Relaxed surfaces of Mg2CdS3 (C2/m)

Miller indices refer to the conventional cell with roughly a = 6.5 Å, b = 11.2 Å, c = 6.5 Å, beta = 109.4°. A slab's termination, or an adsorbate's site, needn't be the most stable one. Unless it was free, the lattice is the bulk crystal's, which may come from another functional.

A (131) slab (8 Cd, 16 Mg and 24 S atoms), relaxed in r2SCAN:
48
Lattice="8.375 0 0 -3.3543 10.0567 0 0 0 22.4261" pbc="T T F"
S 1.27 0.366 7.123
S 4.641 7.153 7.117
S 6.26 2.074 7.195
S 2.983 3.738 7.197
S -0.485 5.484 7.186
S 1.243 8.848 7.219
Cd 0.411 2.933 7.31
Cd 2.094 6.292 7.317
Mg 3.766 1.249 7.403
Mg 5.446 4.597 7.391
Mg -1.231 7.972 7.413
Mg 3.755 9.645 7.412
Cd 1.264 0.427 9.802
Mg 6.303 2.104 9.82
Mg 2.928 3.775 9.832
Mg -0.425 5.44 9.825
Cd 4.602 7.119 9.791
Mg 1.26 8.795 9.831
S 3.817 1.291 9.898
S 5.458 4.553 9.888
S -1.186 7.925 9.933
S 3.697 9.676 9.922
S 0.408 2.988 9.963
S 2.059 6.255 9.955
S 1.217 0.387 12.528
S 6.357 2.058 12.505
S 2.866 3.809 12.493
S -0.379 5.479 12.471
S 4.597 7.181 12.538
S 1.272 8.746 12.463
Cd 3.77 1.251 12.624
Mg 0.42 2.939 12.595
Cd 5.453 4.615 12.635
Mg 2.105 6.295 12.601
Mg -1.248 7.96 12.594
Mg 3.752 9.63 12.606
Mg 1.268 0.429 15.023
Mg 6.3 2.089 15.014
Mg 2.911 3.763 15.013
Mg 4.609 7.138 15.035
Cd -0.414 5.442 15.109
Cd 1.269 8.802 15.116
S 0.437 2.887 15.207
S 2.165 6.25 15.24
S -1.303 7.997 15.229
S 3.794 9.661 15.231
S 3.764 1.312 15.303
S 5.414 4.582 15.309

A (10-1) slab (8 Cd, 16 Mg and 24 S atoms), relaxed in r2SCAN:
48
Lattice="7.489 0 0 0 11.2376 0 0 0 22.4402" pbc="T T F"
S 1.901 3.787 7.117
S 1.901 7.451 7.117
S 1.929 0 7.214
S 5.553 0 7.169
S 5.589 3.777 7.226
S 5.589 7.46 7.226
Cd 7.484 1.868 7.315
Cd 7.484 9.369 7.315
Mg 3.749 1.902 7.397
Mg 3.756 5.619 7.433
Mg 7.474 5.619 7.422
Mg 3.749 9.336 7.397
Mg 1.869 0 9.837
Mg 5.621 0 9.818
Cd 1.87 3.745 9.803
Mg 5.623 3.719 9.84
Cd 1.87 7.492 9.803
Mg 5.623 7.518 9.84
S 3.78 1.832 9.893
S 7.421 5.619 9.921
S 3.78 9.406 9.893
S 7.456 1.832 9.969
S 3.815 5.619 9.952
S 7.456 9.406 9.969
S 1.803 0 12.488
S 5.685 0 12.519
S 1.837 3.787 12.547
S 5.65 3.787 12.471
S 1.837 7.45 12.547
S 5.65 7.451 12.471
Cd 3.748 1.874 12.637
Mg 7.483 1.9 12.6
Mg 3.748 5.619 12.603
Mg 7.485 5.619 12.622
Mg 7.483 9.338 12.6
Cd 3.748 9.364 12.637
Mg 1.861 0 15.008
Mg 5.633 0 15.019
Mg 1.868 3.717 15.043
Mg 1.868 7.52 15.043
Cd 5.622 3.751 15.125
Cd 5.622 7.487 15.125
S 0.029 1.842 15.214
S 3.688 5.619 15.226
S 0.029 9.396 15.214
S 3.716 1.832 15.323
S 0.064 5.619 15.271
S 3.716 9.405 15.323
